Relaxed surfaces of Rh2As (Fm-3m)

Miller indices refer to the conventional cell with roughly a = 5.7 Å. A slab's termination, or an adsorbate's site, needn't be the most stable one. Unless it was free, the lattice is the bulk crystal's, which may come from another functional.

A (110) slab (4 As and 8 Rh atoms), relaxed in RPBE:
12
Lattice="4.0815 0 0 0 5.7721 0 0 0 20.4622" pbc="T T F"
As 0 0 7.176
Rh 2.041 1.442 7.251
Rh 2.041 4.33 7.251
Rh 0 1.438 9.223
As 2.041 2.886 9.217
Rh 0 4.334 9.223
As 0 0 11.245
Rh 2.041 1.448 11.24
Rh 2.041 4.324 11.24
Rh 0 1.444 13.211
Rh 0 4.328 13.211
As 2.041 2.886 13.286

A (110) slab with CO added as an adsorbate (8 As, 1 C, 1 O and 16 Rh atoms), relaxed in RPBE with the first 12 atoms held:
26
Lattice="4.0815 5.7721 0 -4.0815 5.7721 0 0 0 20.4622" pbc="T T F"
As 0 0 5.926
As 0 5.772 5.926
Rh -2.041 4.33 6.001
Rh 2.041 4.33 6.001
Rh -2.041 7.214 6.001
Rh 2.041 7.214 6.001
Rh 0 1.438 7.973
As -2.041 2.886 7.967
As 2.041 2.886 7.967
Rh 0 4.334 7.973
Rh 0 7.21 7.973
Rh 0 10.106 7.973
As 0 0 10.006
Rh -2.038 4.327 9.997
Rh 2.038 4.327 9.997
As 0 5.772 10.003
Rh -2.038 7.218 9.997
Rh 2.038 7.218 9.997
Rh -0.001 1.495 11.948
Rh -0.001 10.05 11.948
As -2.04 2.89 12.063
Rh 0.004 4.353 12.068
Rh 0.004 7.192 12.068
As -2.04 8.655 12.063
C 0.008 5.772 13.519
O 0.012 5.773 14.7
